Relaxed structures from a DFT study of cyclo[C(CHCH2)CHCHCHCH] adsorbed on Ru/Si-terminated CsCl-type RuSi(110)

They can include metastable forms and reference structures, such as a clean host or a free molecule. Learned potentials proposed many of the starting structures, and made any amorphous part.

A slab (C7H7Ru32Si32), relaxed in rev-vdW-DF2 with the first 32 atoms held:
78
Lattice="10.1525 0 0 -3.3842 9.5719 0 0 0 22.5" pbc="T T F"
Ru 0.846 1.196 6
Si 3.384 1.196 6
Ru 5.922 1.196 6
Si 8.46 1.196 6
Si 0 3.59 6
Ru 2.538 3.59 6
Si 5.076 3.59 6
Ru 7.614 3.59 6
Ru -0.846 5.982 6
Si 1.692 5.982 6
Ru 4.23 5.982 6
Si 6.768 5.982 6
Si -1.692 8.375 6
Ru 0.846 8.375 6
Si 3.384 8.375 6
Ru 5.922 8.375 6
Si 0 0 8.072
Ru 2.538 0 8.072
Si 5.076 0 8.072
Ru 7.614 0 8.072
Ru -0.846 2.393 8.072
Si 1.692 2.393 8.072
Ru 4.23 2.393 8.072
Si 6.768 2.393 8.072
Si -1.692 4.786 8.072
Ru 0.846 4.786 8.072
Si 3.384 4.786 8.072
Ru 5.922 4.786 8.072
Ru -2.538 7.179 8.072
Si 0 7.179 8.072
Ru 2.538 7.179 8.072
Si 5.076 7.179 8.072
Ru 0.849 1.196 10.125
Ru 5.919 1.199 10.091
Ru 2.534 3.583 10.082
Ru 7.663 3.566 10.119
Ru -0.881 6.001 10.128
Ru 4.233 5.984 10.08
Ru 5.956 8.344 10.113
Ru 0.8 8.411 10.121
Si 3.394 1.208 10.206
Si 8.442 1.197 10.196
Si 0.01 3.602 10.21
Si 5.079 3.593 10.16
Si 1.71 5.976 10.174
Si 6.767 5.973 10.206
Si -1.695 8.373 10.233
Si 3.378 8.369 10.162
Ru 4.254 2.431 12.124
Ru 0.879 4.803 12.124
Ru 5.909 4.761 12.113
Ru 2.54 7.197 12.114
Ru 4.209 9.532 12.103
Si 6.728 9.571 12.116
Ru -0.822 2.393 12.248
Si 1.726 2.416 12.182
Si 8.451 4.776 12.237
Si 0.059 7.16 12.169
Ru 2.498 0.002 12.286
Si 5.076 0.022 12.27
Si 6.773 2.376 12.272
Si 3.394 4.829 12.343
Si 5.049 7.135 12.26
Ru -2.51 7.209 12.287
C -0.834 8.668 14.446
C -0.621 2.274 14.531
C -1.797 7.544 14.511
C 1.815 0.308 14.553
C 9.477 0.86 14.732
C 7.071 8.106 14.702
H 0.209 8.555 14.738
H 8.48 0.41 14.841
H 0.322 2.77 14.779
H -1.509 6.544 14.832
C -2.979 9.547 14.751
H 2.259 1.257 14.852
H 8.659 2.831 14.881
H 6.169 7.545 14.939

A slab (C7H7Ru32Si32), relaxed in rev-vdW-DF2 with the first 32 atoms held:
78
Lattice="10.1525 0 0 -3.3842 9.5719 0 0 0 22.5" pbc="T T F"
Ru 0.846 1.196 6
Si 3.384 1.196 6
Ru 5.922 1.196 6
Si 8.46 1.196 6
Si 0 3.59 6
Ru 2.538 3.59 6
Si 5.076 3.59 6
Ru 7.614 3.59 6
Ru -0.846 5.982 6
Si 1.692 5.982 6
Ru 4.23 5.982 6
Si 6.768 5.982 6
Si -1.692 8.375 6
Ru 0.846 8.375 6
Si 3.384 8.375 6
Ru 5.922 8.375 6
Si 0 0 8.072
Ru 2.538 0 8.072
Si 5.076 0 8.072
Ru 7.614 0 8.072
Ru -0.846 2.393 8.072
Si 1.692 2.393 8.072
Ru 4.23 2.393 8.072
Si 6.768 2.393 8.072
Si -1.692 4.786 8.072
Ru 0.846 4.786 8.072
Si 3.384 4.786 8.072
Ru 5.922 4.786 8.072
Ru -2.538 7.179 8.072
Si 0 7.179 8.072
Ru 2.538 7.179 8.072
Si 5.076 7.179 8.072
Ru 0.843 1.196 10.081
Ru 5.981 1.169 10.134
Ru 2.543 3.591 10.075
Ru 7.577 3.605 10.129
Ru -0.881 6.011 10.105
Ru 4.262 5.964 10.105
Ru 0.842 8.386 10.084
Ru 5.913 8.387 10.148
Si 3.384 1.204 10.161
Si 8.463 1.206 10.207
Si 0.006 3.578 10.168
Si 5.067 3.584 10.201
Si 1.683 5.971 10.15
Si 6.77 5.979 10.231
Si -1.674 8.386 10.197
Si 3.376 8.377 10.21
Ru 2.559 0.044 12.119
Ru -0.827 2.396 12.127
Ru 4.223 2.378 12.111
Ru 0.845 4.783 12.105
Ru 2.491 7.122 12.093
Si 0.04 0.027 12.159
Si -1.636 4.766 12.183
Ru -2.526 7.17 12.243
Si 5.008 7.166 12.15
Si 1.681 9.559 12.233
Si 1.708 2.431 12.341
Si 6.761 2.403 12.263
Si 3.356 4.736 12.264
Ru 5.928 4.831 12.261
Si -0.008 7.181 12.284
Ru 4.211 9.539 12.329
C 7.354 6.184 14.444
C 6.075 5.474 14.497
C 7.102 7.581 14.496
C 3.652 9.333 14.536
C 5.034 9.082 14.569
H -1.849 5.718 14.71
C 5.07 6.506 14.713
C 5.662 7.771 14.673
H 2.958 8.5 14.682
H 9.073 0.358 14.794
H 4.005 6.306 14.835
H -2.309 8.328 14.78
H 6.667 0.728 14.88
H 6 4.487 14.96

A slab (C7H7Ru32Si32), relaxed in rev-vdW-DF2 with the first 32 atoms held:
78
Lattice="10.1525 0 0 -3.3842 9.5719 0 0 0 22.5" pbc="T T F"
Ru 0.846 1.196 6
Si 3.384 1.196 6
Ru 5.922 1.196 6
Si 8.46 1.196 6
Si 0 3.59 6
Ru 2.538 3.59 6
Si 5.076 3.59 6
Ru 7.614 3.59 6
Ru -0.846 5.982 6
Si 1.692 5.982 6
Ru 4.23 5.982 6
Si 6.768 5.982 6
Si -1.692 8.375 6
Ru 0.846 8.375 6
Si 3.384 8.375 6
Ru 5.922 8.375 6
Si 0 0 8.072
Ru 2.538 0 8.072
Si 5.076 0 8.072
Ru 7.614 0 8.072
Ru -0.846 2.393 8.072
Si 1.692 2.393 8.072
Ru 4.23 2.393 8.072
Si 6.768 2.393 8.072
Si -1.692 4.786 8.072
Ru 0.846 4.786 8.072
Si 3.384 4.786 8.072
Ru 5.922 4.786 8.072
Ru -2.538 7.179 8.072
Si 0 7.179 8.072
Ru 2.538 7.179 8.072
Si 5.076 7.179 8.072
Ru 0.845 1.193 10.087
Ru 5.922 1.202 10.082
Ru 2.544 3.591 10.076
Ru 7.588 3.615 10.112
Ru -0.882 6.008 10.128
Ru 4.252 5.974 10.098
Ru 0.849 8.37 10.086
Ru 5.964 8.35 10.128
Si 3.382 1.194 10.163
Si 8.458 1.198 10.175
Si 0.005 3.58 10.18
Si 5.064 3.579 10.184
Si 1.702 5.976 10.178
Si 6.773 5.989 10.243
Si -1.689 8.383 10.21
Si 3.377 8.374 10.181
Ru 2.561 0.023 12.119
Ru 7.615 0.005 12.114
Ru 4.216 2.372 12.111
Ru 9.301 2.38 12.123
Ru 0.861 4.773 12.115
Ru 2.526 7.166 12.128
Si 0.002 0.014 12.234
Si 6.767 2.368 12.247
Si -1.665 4.76 12.211
Ru 5.898 4.781 12.21
Si 0.014 7.176 12.222
Si 5.029 7.173 12.221
Si 1.68 2.397 12.276
Si 3.372 4.782 12.294
Ru -2.522 7.188 12.31
Si 1.707 9.567 12.285
C 5.809 4.927 14.482
C -1.963 6.975 14.512
C 6.826 7.321 14.557
H 6.715 4.362 14.723
C 5.745 6.37 14.739
H -1.656 5.956 14.757
H -1.233 7.744 14.77
H 6.569 8.364 14.767
C 4.512 4.41 14.899
H 4.268 3.349 14.967
C 4.452 6.675 15.19
C 3.702 5.471 15.297
H 4.088 7.677 15.413
H 2.665 5.396 15.617

A slab (C7H7Ru32Si32), relaxed in rev-vdW-DF2 with the first 32 atoms held:
78
Lattice="10.1525 0 0 -3.3842 9.5719 0 0 0 22.5" pbc="T T F"
Ru 0.846 1.196 6
Si 3.384 1.196 6
Ru 5.922 1.196 6
Si 8.46 1.196 6
Si 0 3.59 6
Ru 2.538 3.59 6
Si 5.076 3.59 6
Ru 7.614 3.59 6
Ru -0.846 5.982 6
Si 1.692 5.982 6
Ru 4.23 5.982 6
Si 6.768 5.982 6
Si -1.692 8.375 6
Ru 0.846 8.375 6
Si 3.384 8.375 6
Ru 5.922 8.375 6
Si 0 0 8.072
Ru 2.538 0 8.072
Si 5.076 0 8.072
Ru 7.614 0 8.072
Ru -0.846 2.393 8.072
Si 1.692 2.393 8.072
Ru 4.23 2.393 8.072
Si 6.768 2.393 8.072
Si -1.692 4.786 8.072
Ru 0.846 4.786 8.072
Si 3.384 4.786 8.072
Ru 5.922 4.786 8.072
Ru -2.538 7.179 8.072
Si 0 7.179 8.072
Ru 2.538 7.179 8.072
Si 5.076 7.179 8.072
Ru 0.844 1.194 10.087
Ru 5.922 1.202 10.081
Ru 2.544 3.591 10.076
Ru 7.587 3.616 10.113
Ru -0.881 6.007 10.128
Ru 4.252 5.975 10.098
Ru 0.849 8.37 10.086
Ru 5.965 8.35 10.128
Si 3.383 1.195 10.162
Si 8.458 1.199 10.175
Si 0.005 3.58 10.179
Si 5.065 3.58 10.185
Si 1.702 5.977 10.177
Si 6.774 5.989 10.244
Si -1.688 8.383 10.209
Si 3.377 8.375 10.181
Ru 2.561 0.025 12.118
Ru 7.617 0.006 12.114
Ru 4.216 2.372 12.111
Ru 9.301 2.381 12.123
Ru 0.861 4.774 12.115
Ru 2.526 7.167 12.127
Si 0.003 0.015 12.234
Si -1.666 4.76 12.211
Ru 5.896 4.786 12.213
Si 0.016 7.178 12.221
Si 5.031 7.176 12.221
Si 1.68 2.398 12.277
Si 6.766 2.37 12.25
Si 3.371 4.782 12.294
Ru -2.518 7.187 12.309
Si 1.708 9.568 12.285
C 5.786 4.956 14.486
C -1.953 6.959 14.508
C 6.843 7.332 14.551
H 6.682 4.377 14.733
C 5.744 6.401 14.733
H -1.667 5.933 14.751
H -1.207 7.712 14.767
H 6.607 8.38 14.764
C 4.479 4.463 14.9
H 4.218 3.407 14.976
C 4.454 6.731 15.174
C 3.685 5.54 15.285
H 4.106 7.741 15.388
H 2.645 5.484 15.6

A slab (C7H7Ru32Si32), relaxed in rev-vdW-DF2 with the first 32 atoms held:
78
Lattice="10.1525 0 0 -3.3842 9.5719 0 0 0 22.5" pbc="T T F"
Ru 0.846 1.196 6
Si 3.384 1.196 6
Ru 5.922 1.196 6
Si 8.46 1.196 6
Si 0 3.59 6
Ru 2.538 3.59 6
Si 5.076 3.59 6
Ru 7.614 3.59 6
Ru -0.846 5.982 6
Si 1.692 5.982 6
Ru 4.23 5.982 6
Si 6.768 5.982 6
Si -1.692 8.375 6
Ru 0.846 8.375 6
Si 3.384 8.375 6
Ru 5.922 8.375 6
Si 0 0 8.072
Ru 2.538 0 8.072
Si 5.076 0 8.072
Ru 7.614 0 8.072
Ru -0.846 2.393 8.072
Si 1.692 2.393 8.072
Ru 4.23 2.393 8.072
Si 6.768 2.393 8.072
Si -1.692 4.786 8.072
Ru 0.846 4.786 8.072
Si 3.384 4.786 8.072
Ru 5.922 4.786 8.072
Ru -2.538 7.179 8.072
Si 0 7.179 8.072
Ru 2.538 7.179 8.072
Si 5.076 7.179 8.072
Ru 0.892 1.151 10.135
Ru 5.95 1.174 10.104
Ru 2.528 3.59 10.085
Ru 7.615 3.585 10.075
Ru -0.846 5.986 10.082
Ru 4.193 6.006 10.104
Ru 0.833 8.38 10.148
Ru 5.895 8.406 10.128
Si 3.38 1.204 10.21
Si 8.463 1.208 10.202
Si -0.006 3.588 10.162
Si 5.083 3.602 10.15
Si 1.69 5.963 10.199
Si 6.781 5.98 10.167
Si -1.7 8.37 10.207
Si 3.39 8.376 10.23
Si 5.066 0.07 12.15
Ru -0.832 2.407 12.111
Ru 4.267 2.457 12.094
Ru 0.814 4.753 12.121
Ru 5.924 4.787 12.105
Ru 7.617 7.16 12.127
Si 1.703 2.408 12.235
Si -0.011 7.132 12.16
Si 5.115 7.132 12.181
Ru 2.554 7.173 12.242
Ru 2.564 0.025 12.328
Si 10.141 0.004 12.262
Si 6.807 2.438 12.262
Si 3.38 4.794 12.286
Si 8.431 4.76 12.341
Ru 4.192 9.558 12.258
C 3.418 7.783 14.448
C 2.565 0.597 14.541
C 2.02 7.535 14.495
C 3.642 9.228 14.499
C -0.104 8.959 14.567
C 5.71 0.243 14.712
H 3.105 1.536 14.693
H 4.186 7.054 14.708
C 1.344 8.822 14.67
H 5.53 1.311 14.831
H 1.576 6.582 14.784
H -0.672 8.05 14.786
H 1.531 0.603 14.886
H 7.927 0.068 14.958
